Relaxed structures from a DFT study of cyclo[CCCHCHCHCH] adsorbed on Si-terminated Mo3Si(110)

They can include metastable forms and reference structures, such as a clean host or a free molecule. Learned potentials proposed many of the starting structures, and made any amorphous part.

A slab (C6H4Mo48Si24), relaxed in rev-vdW-DF2 with the first 32 atoms held:
82
Lattice="11.9807 0 0 -3.9936 11.2955 0 0 0 25" pbc="T T F"
Si 5.99 0 6
Si 9.984 1.412 6
Si 1.997 2.824 6
Si 5.99 4.236 6
Si -1.997 5.648 6
Si 1.997 7.06 6
Si 5.99 8.472 6
Si -1.997 9.884 6
Mo 0.499 0.706 6.865
Mo 3.494 0.706 6.865
Mo -0.499 3.53 6.865
Mo 8.486 3.53 6.865
Mo 4.493 6.354 6.865
Mo 7.488 6.354 6.865
Mo 0.499 9.178 6.865
Mo 3.494 9.178 6.865
Mo 7.987 0.706 7.729
Mo 5.99 2.118 7.729
Mo 3.994 3.53 7.729
Mo 1.997 4.942 7.729
Mo 0 6.354 7.729
Mo -1.997 7.766 7.729
Mo 7.987 9.178 7.729
Mo 5.99 10.589 7.729
Mo 1.498 2.118 8.594
Mo 10.483 2.118 8.594
Mo 6.489 4.942 8.594
Mo 9.485 4.942 8.594
Mo 2.496 7.766 8.594
Mo 5.491 7.766 8.594
Mo -1.498 10.589 8.594
Mo 1.498 10.589 8.594
Si 0.02 0.007 9.44
Si 3.988 1.409 9.427
Si 7.99 2.837 9.427
Si -0.005 4.226 9.44
Si 4.003 5.665 9.443
Si 7.99 7.057 9.423
Si 0.003 8.488 9.446
Si 3.984 9.867 9.443
Mo 9.426 0.614 10.313
Mo 6.555 0.791 10.316
Mo 5.432 3.449 10.321
Mo 2.558 3.617 10.317
Mo 1.429 6.284 10.321
Mo -1.439 6.438 10.309
Mo 6.56 9.242 10.315
Mo -2.552 9.081 10.376
Mo 9.973 3.506 11.136
Mo 0.019 10.618 11.13
Mo 2.015 0.747 11.156
Mo 0.002 2.124 11.159
Mo 7.984 4.944 11.156
Mo 5.99 6.362 11.173
Mo 3.991 7.767 11.167
Mo 1.994 9.179 11.175
Mo 4.448 2.061 12.112
Mo 7.534 2.184 12.099
Mo 0.451 4.886 12.114
Mo 3.539 5.02 12.105
Mo -0.456 7.874 12.139
Mo 4.456 10.53 12.111
Mo 7.537 10.673 12.072
Mo 8.4 7.568 12.175
Si -1.93 5.636 12.641
Si 6.033 0.068 12.688
Si 9.938 1.347 12.685
Si 2.043 2.915 12.693
Si 5.942 4.172 12.69
Si 1.937 7.005 12.706
Si 6.044 8.553 12.706
Si -2.002 9.975 12.688
C -2.575 7.708 14.097
C -1.573 8.747 14.071
H 0.096 9.702 15.088
C -0.67 8.923 15.151
C 9.295 6.954 15.293
H 8.537 6.169 15.368
C -0.796 8.139 16.288
C -1.829 7.184 16.363
H -0.112 8.27 17.127
H -1.942 6.594 17.275

A slab (C6H4Mo48Si24), relaxed in rev-vdW-DF2 with the first 32 atoms held:
82
Lattice="11.9807 0 0 -3.9936 11.2955 0 0 0 25" pbc="T T F"
Si 5.99 0 6
Si 9.984 1.412 6
Si 1.997 2.824 6
Si 5.99 4.236 6
Si -1.997 5.648 6
Si 1.997 7.06 6
Si 5.99 8.472 6
Si -1.997 9.884 6
Mo 0.499 0.706 6.865
Mo 3.494 0.706 6.865
Mo -0.499 3.53 6.865
Mo 8.486 3.53 6.865
Mo 4.493 6.354 6.865
Mo 7.488 6.354 6.865
Mo 0.499 9.178 6.865
Mo 3.494 9.178 6.865
Mo 7.987 0.706 7.729
Mo 5.99 2.118 7.729
Mo 3.994 3.53 7.729
Mo 1.997 4.942 7.729
Mo 0 6.354 7.729
Mo -1.997 7.766 7.729
Mo 7.987 9.178 7.729
Mo 5.99 10.589 7.729
Mo 1.498 2.118 8.594
Mo 10.483 2.118 8.594
Mo 6.489 4.942 8.594
Mo 9.485 4.942 8.594
Mo 2.496 7.766 8.594
Mo 5.491 7.766 8.594
Mo -1.498 10.589 8.594
Mo 1.498 10.589 8.594
Si 0.012 0.008 9.442
Si 3.977 1.397 9.415
Si 7.991 2.829 9.431
Si -0.002 4.219 9.43
Si 4 5.649 9.435
Si 7.974 7.052 9.426
Si 0.012 8.484 9.44
Si 3.976 9.868 9.446
Mo 9.426 0.614 10.313
Mo 6.521 0.797 10.326
Mo 5.424 3.446 10.304
Mo 1.461 6.267 10.312
Mo -1.441 6.447 10.313
Mo -2.558 9.098 10.318
Mo 6.543 9.257 10.322
Mo 2.572 3.603 10.367
Mo 9.971 3.531 11.149
Mo 7.993 4.954 11.132
Mo 2.007 0.72 11.169
Mo -0.027 2.105 11.154
Mo 5.976 6.344 11.162
Mo 3.981 7.744 11.183
Mo 1.991 9.171 11.165
Mo -0.001 10.587 11.173
Mo 0.388 4.897 12.044
Mo 7.549 2.192 12.092
Mo 8.432 7.709 12.103
Mo -0.463 7.828 12.111
Mo 4.445 10.524 12.107
Mo 7.528 10.652 12.105
Mo 4.44 2.009 12.155
Mo 3.553 4.97 12.23
Si 6.008 4.162 12.649
Si 6.045 0.052 12.704
Si 9.926 1.339 12.689
Si 1.897 2.882 12.704
Si -1.985 5.723 12.684
Si 1.928 6.983 12.696
Si 6.027 8.529 12.691
Si -2.05 9.822 12.69
C 4.303 2.985 14.073
C 3.004 3.611 14.098
H 6.07 2.56 15.28
C 5.085 3.037 15.265
C 2.55 4.295 15.267
H 1.561 4.762 15.267
C 4.603 3.671 16.394
C 3.348 4.327 16.392
H 5.202 3.672 17.307
H 3.005 4.841 17.291

A slab (C6H4Mo48Si24), relaxed in rev-vdW-DF2 with the first 32 atoms held:
82
Lattice="11.9807 0 0 -3.9936 11.2955 0 0 0 25" pbc="T T F"
Si 5.99 0 6
Si 9.984 1.412 6
Si 1.997 2.824 6
Si 5.99 4.236 6
Si -1.997 5.648 6
Si 1.997 7.06 6
Si 5.99 8.472 6
Si -1.997 9.884 6
Mo 0.499 0.706 6.865
Mo 3.494 0.706 6.865
Mo -0.499 3.53 6.865
Mo 8.486 3.53 6.865
Mo 4.493 6.354 6.865
Mo 7.488 6.354 6.865
Mo 0.499 9.178 6.865
Mo 3.494 9.178 6.865
Mo 7.987 0.706 7.729
Mo 5.99 2.118 7.729
Mo 3.994 3.53 7.729
Mo 1.997 4.942 7.729
Mo 0 6.354 7.729
Mo -1.997 7.766 7.729
Mo 7.987 9.178 7.729
Mo 5.99 10.589 7.729
Mo 1.498 2.118 8.594
Mo 10.483 2.118 8.594
Mo 6.489 4.942 8.594
Mo 9.485 4.942 8.594
Mo 2.496 7.766 8.594
Mo 5.491 7.766 8.594
Mo -1.498 10.589 8.594
Mo 1.498 10.589 8.594
Si 0.017 0.015 9.415
Si 3.982 1.404 9.442
Si 8.005 2.84 9.446
Si -0.012 4.223 9.44
Si 4.006 5.655 9.427
Si 7.981 7.059 9.435
Si 0.002 8.489 9.431
Si 3.99 9.879 9.431
Mo 9.453 0.615 10.326
Mo 6.548 0.798 10.313
Mo 5.438 3.45 10.322
Mo 2.558 3.609 10.318
Mo 1.44 6.261 10.313
Mo -1.461 6.44 10.312
Mo 6.556 9.262 10.305
Mo -2.572 9.104 10.367
Mo 3.988 7.753 11.132
Mo 2.01 9.177 11.149
Mo 1.986 0.692 11.169
Mo 0.001 2.12 11.172
Mo 9.989 3.537 11.165
Mo 7.999 4.964 11.182
Mo 6.005 6.364 11.162
Mo 0.026 10.603 11.154
Mo -0.389 7.81 12.046
Mo 4.452 2.055 12.105
Mo 7.536 2.183 12.107
Mo 0.463 4.879 12.11
Mo 3.549 4.999 12.103
Mo 4.43 10.515 12.091
Mo 8.429 7.737 12.23
Mo 7.54 10.7 12.155
Si 5.973 8.546 12.649
Si 6.048 0.073 12.69
Si 9.928 1.36 12.703
Si 2.05 2.885 12.69
Si 5.954 4.179 12.691
Si -1.929 5.724 12.695
Si 1.985 6.985 12.684
Si -1.898 9.825 12.704
C -3.006 9.099 14.099
C 7.677 9.727 14.076
H -1.564 7.947 15.267
C -2.552 8.415 15.269
C 6.896 9.68 15.268
H 5.912 10.156 15.284
C 8.633 8.388 16.395
C 7.38 9.047 16.398
H 8.976 7.874 17.295
H 6.783 9.051 17.312

A slab (C6H4Mo48Si24), relaxed in rev-vdW-DF2 with the first 32 atoms held:
82
Lattice="11.9807 0 0 -3.9936 11.2955 0 0 0 25" pbc="T T F"
Si 5.99 0 6
Si 9.984 1.412 6
Si 1.997 2.824 6
Si 5.99 4.236 6
Si -1.997 5.648 6
Si 1.997 7.06 6
Si 5.99 8.472 6
Si -1.997 9.884 6
Mo 0.499 0.706 6.865
Mo 3.494 0.706 6.865
Mo -0.499 3.53 6.865
Mo 8.486 3.53 6.865
Mo 4.493 6.354 6.865
Mo 7.488 6.354 6.865
Mo 0.499 9.178 6.865
Mo 3.494 9.178 6.865
Mo 7.987 0.706 7.729
Mo 5.99 2.118 7.729
Mo 3.994 3.53 7.729
Mo 1.997 4.942 7.729
Mo 0 6.354 7.729
Mo -1.997 7.766 7.729
Mo 7.987 9.178 7.729
Mo 5.99 10.589 7.729
Mo 1.498 2.118 8.594
Mo 10.483 2.118 8.594
Mo 6.489 4.942 8.594
Mo 9.485 4.942 8.594
Mo 2.496 7.766 8.594
Mo 5.491 7.766 8.594
Mo -1.498 10.589 8.594
Mo 1.498 10.589 8.594
Si 0 0.021 9.44
Si 3.986 1.404 9.44
Si 8.001 2.832 9.445
Si 0 4.229 9.427
Si 4.006 5.663 9.443
Si 7.975 7.046 9.443
Si 0.011 8.478 9.427
Si 3.99 9.885 9.423
Mo 6.549 0.789 10.308
Mo 5.448 3.442 10.321
Mo 2.557 3.618 10.317
Mo 1.441 6.271 10.321
Mo -1.439 6.444 10.316
Mo -2.564 9.092 10.313
Mo 6.527 9.265 10.315
Mo 9.412 0.622 10.376
Mo 10.004 3.557 11.13
Mo -0.02 10.571 11.136
Mo 2.001 0.71 11.159
Mo 0.031 2.148 11.156
Mo 7.989 4.939 11.174
Mo 5.992 6.352 11.166
Mo 4.001 7.769 11.173
Mo 1.999 9.176 11.156
Mo 4.456 2.054 12.113
Mo 7.574 2.195 12.137
Mo 0.46 4.881 12.112
Mo 3.553 5.01 12.105
Mo 8.442 7.711 12.111
Mo -0.453 7.831 12.099
Mo 7.549 10.664 12.072
Mo 4.334 10.442 12.174
Si 5.956 0.059 12.64
Si 10.07 1.437 12.691
Si 2.067 2.898 12.693
Si 5.958 4.162 12.705
Si -1.948 5.711 12.688
Si 1.953 6.993 12.69
Si 6.048 8.55 12.706
Si -2.043 9.819 12.685
C 8.114 0.146 14.093
C 8.763 1.436 14.067
C 8.607 2.357 15.135
H 9.086 3.339 15.072
C 3.429 11.096 15.282
H 2.942 10.12 15.358
C 7.335 0.696 16.343
C 7.889 1.987 16.263
H 7.767 2.686 17.092
H 6.801 0.399 17.248

A slab (C6H4Mo48Si24), relaxed in rev-vdW-DF2 with the first 32 atoms held:
82
Lattice="11.9807 0 0 -3.9936 11.2955 0 0 0 25" pbc="T T F"
Si 5.99 0 6
Si 9.984 1.412 6
Si 1.997 2.824 6
Si 5.99 4.236 6
Si -1.997 5.648 6
Si 1.997 7.06 6
Si 5.99 8.472 6
Si -1.997 9.884 6
Mo 0.499 0.706 6.865
Mo 3.494 0.706 6.865
Mo -0.499 3.53 6.865
Mo 8.486 3.53 6.865
Mo 4.493 6.354 6.865
Mo 7.488 6.354 6.865
Mo 0.499 9.178 6.865
Mo 3.494 9.178 6.865
Mo 7.987 0.706 7.729
Mo 5.99 2.118 7.729
Mo 3.994 3.53 7.729
Mo 1.997 4.942 7.729
Mo 0 6.354 7.729
Mo -1.997 7.766 7.729
Mo 7.987 9.178 7.729
Mo 5.99 10.589 7.729
Mo 1.498 2.118 8.594
Mo 10.483 2.118 8.594
Mo 6.489 4.942 8.594
Mo 9.485 4.942 8.594
Mo 2.496 7.766 8.594
Mo 5.491 7.766 8.594
Mo -1.498 10.589 8.594
Mo 1.498 10.589 8.594
Si 0.018 0.016 9.446
Si 3.982 1.399 9.44
Si 8 2.831 9.426
Si -0.006 4.235 9.435
Si 3.996 5.665 9.43
Si 7.984 7.055 9.431
Si 0.017 8.486 9.416
Si 3.982 9.875 9.441
Mo 9.432 0.626 10.322
Mo 6.552 0.785 10.318
Mo 5.435 3.437 10.313
Mo 2.533 3.616 10.311
Mo -1.43 6.438 10.305
Mo -2.527 9.086 10.327
Mo 6.549 9.269 10.313
Mo 1.422 6.28 10.367
Mo 7.982 4.929 11.132
Mo 6.004 6.353 11.149
Mo 2.002 0.713 11.165
Mo 0.013 2.14 11.182
Mo 9.999 3.539 11.162
Mo 4.021 7.779 11.153
Mo 1.986 9.164 11.169
Mo 0.001 10.591 11.173
Mo 3.606 4.986 12.043
Mo 4.457 2.055 12.11
Mo 7.543 2.175 12.103
Mo 8.425 7.691 12.092
Mo 4.453 10.527 12.105
Mo 7.537 10.655 12.107
Mo 0.442 4.913 12.229
Mo -0.447 7.873 12.158
Si -2.014 5.721 12.649
Si 6.044 0.061 12.69
Si 9.948 1.355 12.691
Si 2.066 2.9 12.695
Si 5.979 4.161 12.684
Si 2.098 7.003 12.703
Si 6.049 8.545 12.689
Si -2.051 9.831 12.704
C 0.997 6.269 14.095
C -0.304 6.889 14.076
H 2.448 5.117 15.254
C 1.456 5.578 15.259
C -1.085 6.824 15.268
H -2.072 7.296 15.29
C 0.659 5.532 16.384
C -0.599 6.181 16.392
H 1.005 5.011 17.278
H -1.198 6.168 17.305
